Relaxed surfaces of SrMg2As2 (P-3m1)

Miller indices refer to the conventional cell with roughly a = 4.4 Å, c = 7.4 Å. A slab's termination, or an adsorbate's site, needn't be the most stable one. Unless it was free, the lattice is the bulk crystal's, which may come from another functional.

A (01-11) slab (10 As, 10 Mg and 5 Sr atoms), relaxed in r2SCAN+rVV10:
25
Lattice="4.4013 0 0 -2.2006 8.3109 0 0 0 30.9481" pbc="T T F"
Mg 2.201 4.708 8.025
As 0 6.013 8.416
Sr 0 0.035 8.709
As 2.201 2.285 8.925
Mg 0 3.533 9.756
Mg 0 6.433 11.071
As 2.201 7.748 11.821
Sr 2.201 1.749 12.09
As 0 4.053 12.36
Mg 2.201 5.352 13.095
Mg 2.201 8.201 14.466
As 2.201 1.186 15.226
Sr 0 3.496 15.474
As 2.201 5.807 15.722
Mg 0 7.102 16.482
Mg 2.201 1.64 17.853
As 0 2.939 18.588
Sr 2.201 5.244 18.859
As 0 7.556 19.128
Mg 0 0.559 19.877
Mg 0 3.46 21.192
As 2.201 4.708 22.023
Sr 0 6.957 22.239
As 0 0.98 22.532
Mg 2.201 2.285 22.923
